Relaxed structures from a DFT study of the C vacancy at the perfect 60° dislocation in C (Fd-3m)

They can include metastable forms and reference structures, such as a clean host or a free molecule. Learned potentials proposed many of the starting structures, and made any amorphous part.

The defect in the dipole's cell (C575, charge +2, net moment 0.4 μB), relaxed in r2SCAN:
575
Lattice="12.0139 -12.4428 -0.6618 14.2418 12.4428 0.4701 0 0 10.0687" pbc="T T T"
C 15.707 -0.213 -0.083
C 12.984 -10.64 0.032
C 14.512 -10.133 0.047
C 10.179 -2.404 0.028
C 14.507 -2.326 0.011
C 11.558 -1.849 -0.013
C 15.944 -1.762 0.01
C 10.154 -10.097 0.067
C 10.254 -8.559 0.104
C 14.619 -8.579 0.078
C 16.138 -8.083 0.109
C 11.715 -8.047 0.085
C 11.749 -6.503 0.093
C 16.157 -6.494 0.113
C 8.886 -6.015 0.149
C 13.203 -5.979 0.082
C 8.873 -4.512 0.132
C 13.17 -4.423 0.062
C 17.625 -4.343 0.13
C 10.271 -3.951 0.08
C 14.614 -3.887 0.059
C 7.423 -2.125 0.141
C 7.451 -6.502 0.222
C 17.648 -5.964 0.151
C 19.125 -3.769 0.175
C 19.088 -2.119 0.16
C 7.206 -0.685 0.197
C 6.019 -4.052 0.325
C 20.809 -1.677 0.333
C 4.586 -4.483 0.393
C 6.043 -2.595 0.36
C 25.51 -0.261 0.444
C 21.163 -0.151 0.415
C 3.332 -1.871 0.524
C 22.73 0.32 0.466
C 3.574 -0.316 0.635
C 0.769 0.255 0.644
C 22.93 1.86 0.555
C 5.084 0.116 0.697
C 20.229 2.55 0.705
C 20.244 4.012 0.735
C 21.675 4.454 0.673
C 5.442 1.66 0.757
C 18.81 6.47 0.837
C 18.882 2.027 0.885
C 7.201 2.149 0.905
C 7.14 3.776 0.883
C 8.642 4.355 0.929
C 17.396 4.47 0.914
C 8.615 5.968 0.912
C 17.38 5.983 0.905
C 10.332 1.78 1.041
C 11.759 2.333 1.041
C 16.08 2.396 1.024
C 11.651 3.893 0.998
C 15.991 3.937 0.974
C 13.093 4.423 0.996
C 13.061 5.978 0.982
C 10.107 6.497 0.953
C 14.514 6.497 0.971
C 14.551 8.041 0.985
C 10.127 8.081 0.963
C 16.011 8.548 0.966
C 11.645 8.576 0.995
C 11.752 10.129 1.032
C 16.115 10.092 1.01
C 13.284 10.634 1.048
C 9.234 -0.342 1.143
C 10.588 0.222 1.127
C 14.924 0.289 1.15
C 14.703 1.845 1.064
C 13.726 -1.819 1.245
C 13.525 -0.26 1.169
C 17.916 -0.137 1.22
C 19.128 0.624 1.166
C 10.817 -10.627 1.305
C 12.306 -10.115 1.301
C 12.416 -8.566 1.333
C 13.904 -8.054 1.337
C 13.934 -6.495 1.343
C 11.002 -4.452 1.339
C 15.377 -4.4 1.337
C 12.421 -3.915 1.312
C 12.317 -2.359 1.263
C 16.749 -2.276 1.312
C 9.448 -1.921 1.282
C 18.233 -1.671 1.344
C 9.565 -8.036 1.383
C 9.596 -6.516 1.394
C 18.396 -6.498 1.436
C 11.029 -5.992 1.358
C 15.411 -5.975 1.356
C 8.168 -4.055 1.417
C 16.846 -3.846 1.357
C 8.131 -2.587 1.36
C 6.733 -6.011 1.521
C 6.738 -4.535 1.534
C 19.88 -4.312 1.474
C 21.412 -3.824 1.551
C 21.495 -2.254 1.593
C 23.09 -1.778 1.639
C 3.893 -3.95 1.688
C 3.962 -2.43 1.741
C 5.365 -2.017 1.703
C 23.34 -0.235 1.707
C 24.857 0.269 1.717
C 20.551 0.515 1.68
C 7.132 -0.626 1.898
C 5.664 -0.5 1.937
C 1.425 -0.275 1.893
C 2.946 0.224 1.915
C 20.874 1.996 1.889
C 22.292 2.413 1.854
C 22.366 3.929 1.897
C 3.18 1.768 1.966
C 4.773 2.24 2.012
C 4.854 3.817 2.042
C 19.529 4.497 2.046
C 6.383 4.313 2.109
C 19.529 5.978 2.06
C 7.866 6.499 2.144
C 8.036 1.681 2.226
C 18.169 2.471 2.218
C 9.418 3.852 2.217
C 18.118 3.985 2.159
C 10.886 4.402 2.239
C 15.258 4.445 2.233
C 10.852 5.975 2.225
C 15.232 5.983 2.22
C 12.329 6.494 2.239
C 16.666 6.5 2.181
C 16.698 8.021 2.2
C 8.341 0.148 2.301
C 12.536 1.818 2.323
C 16.832 1.89 2.289
C 9.517 2.282 2.257
C 13.942 2.355 2.304
C 13.839 3.911 2.26
C 12.361 8.051 2.252
C 13.849 8.561 2.256
C 13.962 10.109 2.295
C 15.453 10.619 2.293
C 11.349 -0.288 2.418
C 12.741 0.256 2.4
C 17.101 0.345 2.44
C 12.982 -10.64 2.549
C 10.182 -2.405 2.549
C 14.503 -2.334 2.53
C 11.559 -1.85 2.507
C 15.937 -1.783 2.531
C 15.713 -0.229 2.45
C 10.152 -10.102 2.583
C 14.508 -10.133 2.564
C 10.254 -8.56 2.621
C 14.618 -8.579 2.595
C 16.136 -8.084 2.626
C 11.714 -8.049 2.602
C 11.748 -6.504 2.61
C 16.155 -6.498 2.63
C 13.201 -5.982 2.599
C 13.168 -4.427 2.579
C 17.619 -4.356 2.649
C 10.272 -3.952 2.602
C 14.61 -3.894 2.576
C 7.386 -2.046 2.571
C 7.452 -6.503 2.743
C 8.888 -6.018 2.675
C 17.646 -5.968 2.669
C 8.875 -4.519 2.66
C 19.12 -3.779 2.697
C 19.062 -2.153 2.679
C 6.022 -4.031 2.837
C 20.805 -1.672 2.842
C 4.588 -4.471 2.908
C 6.041 -2.556 2.863
C 21.125 -0.131 2.915
C 3.339 -1.871 3.047
C 25.508 -0.262 2.961
C 22.683 0.311 2.967
C 22.933 1.859 3.071
C 3.598 -0.323 3.168
C 5.185 0.117 3.234
C 0.762 0.254 3.161
C 20.224 2.541 3.242
C 21.675 4.452 3.194
C 5.475 1.661 3.279
C 20.241 4.012 3.26
C 7.196 2.143 3.422
C 7.142 3.776 3.403
C 8.642 4.355 3.447
C 17.386 4.5 3.424
C 8.615 5.968 3.43
C 17.375 6 3.416
C 18.811 6.483 3.353
C 18.876 2.027 3.514
C 16.075 2.396 3.532
C 11.649 3.891 3.515
C 15.987 3.943 3.483
C 13.091 4.423 3.512
C 13.06 5.978 3.499
C 10.107 6.496 3.471
C 14.513 6.498 3.488
C 14.55 8.042 3.503
C 10.128 8.078 3.481
C 16.011 8.549 3.484
C 11.647 8.574 3.513
C 16.117 10.092 3.532
C 10.541 0.22 3.633
C 10.32 1.777 3.555
C 14.697 1.845 3.574
C 11.754 2.33 3.556
C 11.759 10.125 3.552
C 13.285 10.633 3.567
C 9.145 -0.362 3.652
C 13.516 -0.26 3.68
C 14.904 0.283 3.663
C 10.814 -10.628 3.822
C 12.304 -10.117 3.819
C 12.421 -3.917 3.83
C 12.315 -2.361 3.781
C 16.737 -2.288 3.833
C 9.429 -1.907 3.791
C 13.721 -1.823 3.762
C 17.909 -0.159 3.786
C 12.415 -8.568 3.851
C 13.902 -8.056 3.855
C 9.567 -8.037 3.901
C 9.598 -6.521 3.912
C 13.933 -6.498 3.861
C 11.03 -5.994 3.876
C 15.408 -5.979 3.874
C 11.003 -4.454 3.857
C 15.372 -4.406 3.855
C 8.15 -4.016 3.92
C 16.839 -3.855 3.877
C 8.095 -2.503 3.861
C 18.218 -1.688 3.868
C 18.395 -6.499 3.954
C 6.734 -6.003 4.035
C 6.735 -4.524 4.047
C 19.878 -4.316 3.993
C 21.41 -3.823 4.066
C 21.494 -2.252 4.103
C 3.901 -3.945 4.208
C 5.41 -2.008 4.229
C 23.088 -1.777 4.154
C 23.327 -0.236 4.216
C 24.845 0.267 4.231
C 20.602 0.486 4.189
C 19.125 0.611 4.191
C 3.983 -2.423 4.264
C 1.418 -0.275 4.406
C 2.935 0.224 4.425
C 20.896 2 4.406
C 22.302 2.415 4.371
C 22.37 3.931 4.415
C 5.76 -0.534 4.516
C 3.177 1.769 4.477
C 4.774 2.243 4.525
C 4.853 3.818 4.558
C 6.383 4.314 4.626
C 19.522 4.515 4.561
C 19.528 5.99 4.576
C 18.124 2.576 4.716
C 9.416 3.849 4.735
C 18.09 4.041 4.666
C 15.254 4.449 4.747
C 10.852 5.975 4.743
C 15.231 5.987 4.736
C 7.866 6.499 4.663
C 16.665 6.505 4.7
C 16.7 8.025 4.719
C 8.035 1.658 4.755
C 12.531 1.819 4.837
C 16.802 1.916 4.795
C 9.515 2.274 4.776
C 13.936 2.357 4.818
C 13.836 3.913 4.775
C 10.885 4.4 4.757
C 12.328 6.493 4.757
C 12.36 8.051 4.77
C 13.848 8.561 4.775
C 13.959 10.109 4.813
C 15.449 10.618 4.811
C 11.344 -0.289 4.928
C 8.393 0.105 4.89
C 12.735 0.257 4.909
C 17.013 0.337 4.936
C 14.496 -2.337 5.048
C 11.556 -1.85 5.021
C 15.922 -1.783 5.047
C 15.661 -0.226 4.954
C 12.983 -10.641 5.066
C 10.149 -10.104 5.103
C 14.511 -10.134 5.082
C 10.252 -8.562 5.139
C 14.618 -8.58 5.113
C 16.136 -8.085 5.144
C 11.712 -8.05 5.12
C 11.747 -6.505 5.128
C 16.154 -6.499 5.148
C 13.2 -5.983 5.117
C 13.166 -4.428 5.098
C 10.271 -3.951 5.115
C 14.607 -3.896 5.095
C 10.179 -2.404 5.062
C 8.886 -6.013 5.184
C 17.645 -5.968 5.187
C 8.873 -4.512 5.167
C 17.617 -4.356 5.168
C 19.118 -3.778 5.216
C 19.053 -2.153 5.191
C 7.424 -2.124 5.175
C 7.206 -0.684 5.232
C 7.452 -6.498 5.258
C 4.586 -4.479 5.429
C 6.019 -4.05 5.361
C 6.043 -2.593 5.396
C 20.815 -1.671 5.353
C 21.164 -0.138 5.431
C 25.499 -0.262 5.479
C 22.681 0.308 5.494
C 3.332 -1.87 5.559
C 22.928 1.855 5.591
C 3.573 -0.316 5.67
C 5.084 0.116 5.732
C 0.764 0.255 5.681
C 20.214 2.572 5.739
C 21.674 4.458 5.708
C 5.442 1.66 5.791
C 20.241 4.028 5.771
C 19.029 0.681 5.88
C 7.201 2.149 5.939
C 18.824 2.12 5.931
C 7.14 3.776 5.918
C 17.377 4.505 5.949
C 8.615 5.967 5.947
C 17.371 6.002 5.943
C 18.807 6.478 5.875
C 16.058 2.409 6.043
C 11.65 3.893 6.032
C 15.978 3.95 6.001
C 8.642 4.355 5.964
C 13.091 4.424 6.029
C 13.061 5.979 6.016
C 10.106 6.497 5.989
C 14.513 6.498 6.006
C 14.55 8.042 6.02
C 10.125 8.081 5.999
C 16.01 8.549 6.002
C 11.644 8.577 6.033
C 16.115 10.092 6.046
C 10.33 1.781 6.075
C 14.686 1.85 6.09
C 11.757 2.334 6.074
C 11.75 10.13 6.073
C 13.28 10.635 6.087
C 9.233 -0.342 6.178
C 13.508 -0.259 6.204
C 17.844 -0.102 6.22
C 10.586 0.222 6.162
C 14.895 0.289 6.182
C 10.815 -10.625 6.34
C 12.307 -10.114 6.336
C 12.419 -3.916 6.348
C 12.313 -2.361 6.3
C 16.74 -2.272 6.349
C 9.448 -1.922 6.317
C 13.719 -1.82 6.281
C 12.416 -8.566 6.368
C 13.904 -8.054 6.372
C 9.559 -8.041 6.417
C 9.592 -6.52 6.428
C 13.934 -6.496 6.378
C 11.027 -5.994 6.393
C 15.41 -5.975 6.392
C 11 -4.454 6.375
C 15.375 -4.4 6.373
C 16.842 -3.846 6.394
C 8.13 -2.588 6.395
C 18.216 -1.655 6.368
C 18.395 -6.499 6.472
C 19.875 -4.314 6.51
C 8.167 -4.056 6.452
C 6.73 -6.013 6.556
C 6.737 -4.536 6.57
C 21.405 -3.821 6.586
C 21.475 -2.246 6.623
C 20.458 0.51 6.637
C 3.893 -3.948 6.725
C 5.365 -2.016 6.738
C 23.071 -1.773 6.683
C 23.299 -0.233 6.745
C 3.962 -2.43 6.777
C 24.851 0.275 6.757
C 7.132 -0.626 6.933
C 1.424 -0.275 6.927
C 2.946 0.224 6.95
C 20.841 1.969 6.909
C 22.273 2.399 6.88
C 22.355 3.919 6.929
C 5.664 -0.5 6.971
C 3.18 1.768 7
C 4.774 2.24 7.047
C 4.854 3.817 7.077
C 6.383 4.312 7.144
C 19.519 4.496 7.082
C 19.526 5.979 7.098
C 18.129 2.513 7.22
C 18.095 4.015 7.188
C 7.865 6.498 7.18
C 16.663 6.505 7.221
C 16.697 8.023 7.239
C 8.341 0.148 7.336
C 8.036 1.681 7.26
C 16.791 1.924 7.294
C 9.517 2.282 7.292
C 13.936 2.359 7.338
C 9.418 3.852 7.252
C 13.835 3.913 7.295
C 10.886 4.402 7.274
C 15.253 4.448 7.267
C 10.852 5.975 7.26
C 15.23 5.986 7.256
C 12.328 6.494 7.275
C 12.36 8.051 7.288
C 13.849 8.561 7.292
C 13.961 10.109 7.331
C 15.453 10.619 7.329
C 12.737 0.257 7.437
C 17.07 0.394 7.434
C 12.533 1.819 7.358
C 11.557 -1.851 7.543
C 11.347 -0.288 7.455
C 15.693 -0.21 7.47
C 12.982 -10.639 7.583
C 10.158 -10.09 7.617
C 14.51 -10.132 7.599
C 14.618 -8.578 7.63
C 11.715 -8.046 7.636
C 11.749 -6.503 7.645
C 13.202 -5.979 7.634
C 13.169 -4.424 7.615
C 10.27 -3.955 7.637
C 14.613 -3.887 7.612
C 10.18 -2.407 7.584
C 14.504 -2.327 7.566
C 7.386 -2.046 7.605
C 15.937 -1.761 7.563
C 10.254 -8.556 7.655
C 16.137 -8.082 7.661
C 16.156 -6.495 7.665
C 8.882 -6.026 7.709
C 17.646 -5.965 7.704
C 8.872 -4.524 7.695
C 17.621 -4.347 7.684
C 19.113 -3.776 7.732
C 19.071 -2.138 7.705
C 7.441 -6.517 7.776
C 4.588 -4.473 7.944
C 6.022 -4.032 7.872
C 6.041 -2.557 7.898
C 20.729 -1.688 7.87
C 25.507 -0.261 7.994
C 20.839 -0.166 7.956
C 22.747 0.366 8.032
C 3.34 -1.871 8.082
C 22.929 1.87 8.107
C 3.599 -0.323 8.203
C 0.764 0.255 8.195
C 20.173 2.454 8.248
C 21.658 4.428 8.224
C 5.185 0.116 8.269
C 5.476 1.661 8.313
C 20.215 3.973 8.289
C 18.782 1.986 8.439
C 7.142 3.776 8.438
C 18.81 6.479 8.391
C 7.196 2.142 8.457
C 15.984 3.944 8.522
C 8.642 4.354 8.482
C 13.092 4.423 8.548
C 17.387 4.491 8.465
C 8.615 5.967 8.464
C 13.061 5.978 8.535
C 17.375 5.996 8.459
C 10.106 6.496 8.506
C 14.514 6.497 8.524
C 14.551 8.041 8.539
C 10.125 8.081 8.514
C 16.011 8.548 8.521
C 11.644 8.575 8.548
C 10.321 1.777 8.591
C 14.695 1.85 8.611
C 11.755 2.33 8.593
C 16.068 2.405 8.565
C 11.649 3.891 8.551
C 11.75 10.128 8.587
C 16.118 10.092 8.567
C 13.282 10.634 8.601
C 9.145 -0.363 8.687
C 13.522 -0.257 8.72
C 17.885 0.053 8.712
C 10.541 0.22 8.669
C 14.913 0.292 8.697
C 12.317 -2.359 8.816
C 9.428 -1.908 8.825
C 13.724 -1.817 8.798
C 10.816 -10.624 8.856
C 12.308 -10.112 8.853
C 12.417 -8.564 8.885
C 13.905 -8.052 8.889
C 9.564 -8.039 8.934
C 9.595 -6.523 8.946
C 13.936 -6.492 8.895
C 11.029 -5.994 8.91
C 15.415 -5.969 8.909
C 11.003 -4.454 8.892
C 15.382 -4.386 8.889
C 12.422 -3.915 8.865
C 16.86 -3.825 8.91
C 8.094 -2.505 8.895
C 16.759 -2.224 8.862
C 18.294 -1.576 8.881
C 18.395 -6.498 8.988
C 19.878 -4.314 9.025
C 8.148 -4.02 8.954
C 6.731 -6.011 9.068
C 6.733 -4.529 9.08
C 21.407 -3.821 9.099
C 21.475 -2.247 9.136
C 3.901 -3.946 9.243
C 23.078 -1.772 9.183
C 3.983 -2.424 9.298
C 5.409 -2.009 9.263
C 23.327 -0.231 9.255
C 24.865 0.274 9.266
C 20.735 0.495 9.263
C 1.421 -0.274 9.439
C 20.857 1.961 9.434
C 22.295 2.415 9.401
C 22.36 3.924 9.448
C 5.76 -0.535 9.55
C 2.936 0.224 9.458
C 3.178 1.77 9.511
C 4.775 2.243 9.56
C 4.854 3.819 9.592
C 19.523 4.489 9.591
C 19.528 5.975 9.608
C 18.151 2.474 9.722
C 18.11 3.988 9.694
C 6.383 4.315 9.66
C 7.865 6.499 9.696
C 16.668 6.498 9.738
C 8.035 1.658 9.789
C 16.806 1.916 9.843
C 9.516 2.274 9.811
C 9.416 3.848 9.77
C 13.839 3.911 9.813
C 10.885 4.4 9.791
C 15.258 4.444 9.787
C 10.851 5.974 9.777
C 15.233 5.983 9.774
C 12.328 6.493 9.791
C 16.702 8.022 9.756
C 12.36 8.05 9.804
C 13.848 8.56 9.808
C 13.96 10.109 9.846
C 15.45 10.619 9.844
C 8.393 0.105 9.924
C 12.742 0.257 9.946
C 17.088 0.387 9.944
C 12.536 1.818 9.875
C 13.943 2.356 9.857
C 11.348 -0.289 9.964
